Relaxed crystal structures

RbScSe4 (P4/nbm), relaxed in r2SCAN+rVV10:
{"group": "P4/nbm", "origin": 2, "cell": {"a": 6.08, "c": 8.386}, "sites": [["Rb", "2a", 0.25, 0.25, 0], ["Sc", "2b", 0.25, 0.25, 0.5], ["Se", "8m", 0.1103, 0.8897, 0.3084]]}

RbKSe2 (P-62m), relaxed in r2SCAN+rVV10:
{"group": "P-62m", "cell": {"a": 9.016, "c": 6.147}, "sites": [["K", "3f", 0.3141, 0, 0], ["Rb", "3g", 0.6454, 0, 0.5], ["Se", "2e", 0, 0, 0.3033], ["Se", "4h", "1/3", "2/3", 0.1959]]}

Rb3SeS2 (P-62m), relaxed in r2SCAN+rVV10:
{"group": "P-62m", "cell": {"a": 9.033, "c": 5.998}, "sites": [["Rb", "3f", 0.3201, 0, 0], ["Rb", "3g", 0.6365, 0, 0.5], ["Se", "2e", 0, 0, 0.3003], ["S", "4h", "1/3", "2/3", 0.1784]]}

RbNaSe2 (P63/mmc), relaxed in r2SCAN+rVV10:
{"group": "P6_3/mmc", "cell": {"a": 4.842, "c": 12.738}, "sites": [["Rb", "2a", 0, 0, 0], ["Na", "2c", "1/3", "2/3", 0.25], ["Se", "4f", "1/3", "2/3", 0.6555]]}

RbK2Se3 (Amm2), relaxed in r2SCAN+rVV10:
{"group": "Amm2", "cell": {"a": 6.081, "b": 15.485, "c": 8.986}, "sites": [["K", "2a", 0, 0, 0.313], ["K", "4d", 0, 0.159, 0.8464], ["K", "2b", 0.5, 0, 0.6507], ["Rb", "4e", 0.5, 0.3233, 0.6798], ["Se", "4c", 0.3014, 0, -0.0047], ["Se", "8f", 0.1984, 0.3368, 0.0055]]}
